Relaxed structures from a DFT study of gaseous ReO2Cl3; name: trichlorodioxorhenium

They can include metastable forms and fragments. An ion may have rearranged or come apart. Learned potentials proposed many of the starting structures.

The neutral form of ReO2Cl3 (3 Cl, 2 O and 1 Re atoms, singlet), relaxed in ωB97X-D3(BJ):
6
pbc="F F F"
Re 0.065 -0.131 -0.101
O -0.863 -1.126 -1.066
O 1.676 -0.542 -0.229
Cl 0.174 1.565 -1.633
Cl -0.759 1.569 1.219
Cl -0.292 -1.336 1.81

The cation of ReO2Cl3 (3 Cl, 2 O and 1 Re atoms, charge +1, doublet), relaxed in ωB97X-D3(BJ):
6
pbc="F F F"
Re 0.104 -0.136 -0.251
O -0.857 -1.197 -1.082
O 1.663 -0.684 -0.331
Cl 0.152 1.612 -1.588
Cl -0.712 1.408 1.368
Cl -0.35 -1.003 1.885

The anion of ReO2Cl3 (3 Cl, 2 O and 1 Re atoms, charge -1, doublet), relaxed in ωB97X-D3(BJ):
6
pbc="F F F"
Re 0.058 -0.108 -0.088
O -0.978 -1.092 -1
O 1.738 -0.323 -0.151
Cl 0.134 1.523 -1.818
Cl -0.829 1.552 1.263
Cl -0.123 -1.552 1.795
